Relaxed structures from a DFT study of Sb on In's site at the I2 stacking fault on (0001) in InN (P63mc)

They can include metastable forms and reference structures, such as a clean host or a free molecule. Learned potentials proposed many of the starting structures, and made any amorphous part.

A guest at one site (In95N96Sb), relaxed in r2SCAN:
192
Lattice="10.6427 -6.1446 0 0 12.2892 0 -1.7738 -1.0241 22.9259" pbc="T T T"
N 0.001 -0.001 2.005
N 5.323 -3.074 2.142
N 8.874 -3.075 2.139
N 3.545 -0.004 2.14
N 7.096 -0.001 2.133
N 1.77 3.07 2.139
N 5.321 3.071 2.142
N 8.868 3.076 2.14
N 0 6.145 2.142
N 3.548 6.144 2.133
N 7.099 6.14 2.14
N 1.775 9.221 2.139
In 8.837 -5.103 2.849
In 1.807 1.042 2.849
In 0 10.203 2.849
In 3.555 -2.053 2.859
In 7.091 -2.044 2.85
In 5.329 1.025 2.85
In 8.867 1.017 2.85
In 0.001 4.104 2.859
In 3.553 4.101 2.85
In 7.088 4.091 2.859
In 1.777 7.162 2.85
In 5.315 7.169 2.85
N 8.881 -5.127 4.989
N 3.55 -2.049 5.011
N 7.099 -2.05 5.006
N 1.765 1.018 4.99
N 5.32 1.023 5.007
N 8.87 1.027 5.006
N 0.001 4.097 5.011
N 3.547 4.095 5.007
N 7.096 4.096 5.011
N 1.775 7.171 5.006
N 5.325 7.167 5.006
N 0.001 10.253 4.989
In 5.325 -3.074 5.717
In 8.871 -3.072 5.715
In 0.001 0 5.729
In 3.549 -0.001 5.715
In 7.096 0 5.717
In 1.774 3.072 5.715
In 5.32 3.07 5.718
In 8.869 3.073 5.715
In 0.001 6.147 5.717
In 3.549 6.144 5.717
In 7.096 6.143 5.715
In 1.776 9.217 5.715
N 5.321 -3.073 7.876
N 8.868 -3.077 7.872
N 0 -0.001 7.88
N 3.544 0 7.872
N 7.095 -0.001 7.875
N 1.773 3.068 7.872
N 5.322 3.071 7.876
N 8.871 3.072 7.873
N 0 6.143 7.876
N 3.547 6.143 7.875
N 7.097 6.145 7.873
N 1.77 9.217 7.872
In 8.868 -5.121 8.587
In 3.547 -2.049 8.579
In 7.095 -2.05 8.58
In 1.775 1.024 8.586
In 5.321 1.023 8.58
In 8.869 1.023 8.58
In 0 4.094 8.579
In 3.547 4.095 8.58
In 7.096 4.096 8.579
In 1.773 7.168 8.58
In 5.321 7.168 8.58
In 0 10.239 8.587
N 3.548 -2.049 10.748
N 7.097 -2.049 10.749
N 5.322 1.023 10.749
N 8.87 1.024 10.75
N 0.001 4.095 10.748
N 3.548 4.095 10.749
N 7.097 4.096 10.749
N 1.775 7.169 10.749
N 5.323 7.168 10.75
N 8.87 -5.122 10.754
N 1.775 1.024 10.753
N 0 10.241 10.754
In 7.096 -4.096 11.453
In 1.776 -1.025 11.454
In 5.323 -1.025 11.451
In 8.87 -1.024 11.452
In 0.001 2.049 11.454
In 3.55 2.048 11.454
In 7.096 2.048 11.451
In 1.775 5.12 11.451
In 5.322 5.12 11.451
In 8.869 5.12 11.457
In 0.001 8.191 11.453
In 3.549 8.193 11.452
N 7.097 -4.095 13.63
N 1.777 -1.024 13.63
N 5.324 -1.024 13.628
N 8.871 -1.024 13.629
N 0.002 2.049 13.63
N 3.55 2.049 13.631
N 7.097 2.048 13.628
N 1.776 5.121 13.628
N 5.323 5.12 13.628
N 8.871 5.121 13.635
N 0.003 8.193 13.63
N 3.55 8.193 13.629
In 5.324 -3.071 14.319
In 8.871 -3.072 14.32
In 0.005 0.002 14.319
In 3.551 0 14.319
In 7.097 0 14.318
In 1.777 3.074 14.319
In 5.325 3.073 14.32
In 8.871 3.07 14.318
In 0.003 6.145 14.319
In 3.55 6.145 14.318
In 7.095 6.146 14.318
In 1.776 9.217 14.32
N 5.326 -3.071 16.495
N 8.872 -3.072 16.498
N 0.007 0.003 16.498
N 3.551 -0.001 16.496
N 7.098 0.002 16.495
N 1.776 3.074 16.496
N 5.325 3.074 16.498
N 8.872 3.07 16.498
N 0.005 6.147 16.495
N 3.552 6.144 16.495
N 7.095 6.147 16.498
N 1.777 9.218 16.498
In 8.872 5.121 17.149
In 7.098 -4.093 17.173
In 1.78 -1.024 17.173
In 5.325 -1.023 17.174
In 8.872 -1.021 17.17
In 3.549 2.048 17.17
In 7.096 2.047 17.173
In 0.004 2.052 17.173
In 1.777 5.121 17.174
In 5.322 5.12 17.173
In 0.005 8.192 17.173
In 3.552 8.192 17.17
N 8.871 -1.023 19.347
N 3.549 2.048 19.347
N 8.871 5.12 19.341
N 3.55 8.192 19.347
N 7.098 -4.102 19.363
N 1.77 -1.023 19.363
N 5.323 -1.024 19.353
N 0 2.043 19.363
N 7.101 2.052 19.363
N 1.775 5.12 19.353
N 5.328 5.122 19.363
N -0.002 8.197 19.363
In 5.32 -3.072 20.028
In 8.871 -3.065 20.027
In -0.003 -0.003 19.99
In 3.552 0.003 20.028
In 7.098 -0.003 20.028
In 1.779 3.073 20.028
In 5.317 3.069 20.027
In 8.871 3.079 19.99
In 0.001 6.141 20.028
In 3.547 6.147 20.028
In 7.102 6.141 19.99
In 1.782 9.213 20.027
N 5.337 -3.087 22.204
N 8.872 -3.066 22.201
N -0.109 -0.064 22.245
N 3.531 -0.003 22.204
N 7.104 0.019 22.204
N 1.764 3.058 22.204
N 5.319 3.07 22.201
N 8.871 3.202 22.245
N 3.57 6.141 22.204
N 7.21 6.08 22.245
N -0.004 6.164 22.204
N 1.782 9.215 22.201
In 3.56 -4.102 22.908
In 7.111 -4.062 22.916
In 1.799 -1.051 22.916
Sb -1.771 -1.024 22.902
In 5.324 -1.024 22.897
In 3.541 2.043 22.907
In 7.062 2.043 22.916
In -0.01 2.082 22.916
In -1.771 5.132 22.908
In 1.776 5.121 22.897
In 5.301 5.093 22.916
In 0.038 8.188 22.916
